Relaxed crystal structures

HfZr2O6 (P42/nmc), relaxed in r2SCAN:
{"group": "P4_2/nmc", "origin": 1, "cell": {"a": 3.593, "c": 15.659}, "sites": [["Hf", "2a", 0, 0, 0], ["Zr", "4c", 0, 0, 0.3336], ["O", "4d", 0, 0.5, 0.0649], ["O", "4d", 0, 0.5, 0.2323], ["O", "4d", 0, 0.5, 0.3995]]}

Ce2ZrO6 (Ccce), relaxed in r2SCAN:
{"group": "Ccce", "origin": 1, "cell": {"a": 15.98, "b": 5.375, "c": 5.38}, "sites": [["Zr", "4a", 0, 0, 0], ["Ce", "8e", 0.3355, 0, 0], ["O", "16i", 0.0802, 0.2122, 0.2108], ["O", "8h", 0.25, 0.25, 0.2596]]}

Zr2GeO6 (C2/c), relaxed in r2SCAN:
{"group": "C2/c", "cell": {"a": 15.013, "b": 4.902, "c": 7.653, "beta": 135.27}, "sites": [["Ge", "4e", 0, -0.0339, 0.25], ["Zr", "8f", 0.3316, -0.0023, 0.2329], ["O", "8f", 0.1328, 0.183, 0.4142], ["O", "8f", 0.9957, 0.7344, 0.4223], ["O", "8f", 0.277, 0.8426, 0.3925]]}

Y2Zr2O7 (Fd-3m), relaxed in PBEsol:
{"group": "Fd-3m", "origin": 2, "cell": {"a": 10.43}, "sites": [["Y", "16d", 0.5, 0.5, 0.5], ["Zr", "16c", 0, 0, 0], ["O", "48f", 0.3411, 0.125, 0.125], ["O", "8b", 0.375, 0.375, 0.375]]}

Ce2ZrO6 (C2/c), relaxed in r2SCAN:
{"group": "C2/c", "cell": {"a": 16.014, "b": 5.324, "c": 7.609, "beta": 135.24}, "sites": [["Zr", "4e", 0, 0.9876, 0.25], ["Ce", "8f", 0.3353, 0.0018, 0.2522], ["O", "8f", 0.1502, 0.2361, 0.4675], ["O", "8f", 0.9953, 0.762, 0.4717], ["O", "8f", 0.3292, 0.7521, 0.4855]]}

HfZr2O6 (P21/c), relaxed in r2SCAN:
{"group": "P2_1/c", "cell": {"a": 15.422, "b": 5.211, "c": 5.318, "beta": 99.42}, "sites": [["Hf", "4e", 0.0913, 0.0422, 0.2083], ["Zr", "4e", 0.425, 0.0419, 0.2094], ["Zr", "4e", 0.7598, 0.042, 0.21], ["O", "4e", 0.0227, 0.3317, 0.346], ["O", "4e", 0.356, 0.3347, 0.343], ["O", "4e", 0.6908, 0.3348, 0.3431], ["O", "4e", 0.1481, 0.7579, 0.4775], ["O", "4e", 0.4831, 0.7573, 0.4785], ["O", "4e", 0.8178, 0.7572, 0.4785]]}

HfZr2O6 (Pca21), relaxed in r2SCAN:
{"group": "Pca2_1", "cell": {"a": 5.273, "b": 15.176, "c": 5.085}, "sites": [["Hf", "4a", 0.0322, 0.0882, 0.25], ["Zr", "4a", 0.0307, 0.4219, 0.2479], ["Zr", "4a", 0.031, 0.7566, 0.2476], ["O", "4a", 0.3656, 0.0225, 0.1074], ["O", "4a", 0.3668, 0.3557, 0.1081], ["O", "4a", 0.3669, 0.6905, 0.1082], ["O", "4a", 0.2299, 0.1776, -0.0005], ["O", "4a", 0.2307, 0.5124, -0.0007], ["O", "4a", 0.2307, 0.8473, -0.0012]]}

HfZr2O6 (Pbca), relaxed in r2SCAN:
{"group": "Pbca", "cell": {"a": 10.196, "b": 15.577, "c": 5.314}, "sites": [["Hf", "8c", 0.1383, 0.0135, 0.1566], ["Zr", "8c", 0.1385, 0.3475, 0.1585], ["Zr", "8c", 0.1374, 0.6801, 0.1592], ["O", "8c", 0.0336, 0.1091, 0.3346], ["O", "8c", 0.0321, 0.4431, 0.3368], ["O", "8c", 0.0319, 0.7763, 0.3362], ["O", "8c", 0.2253, 0.2507, 0.4132], ["O", "8c", 0.2242, 0.5831, 0.4119], ["O", "8c", 0.224, 0.9183, 0.4121]]}
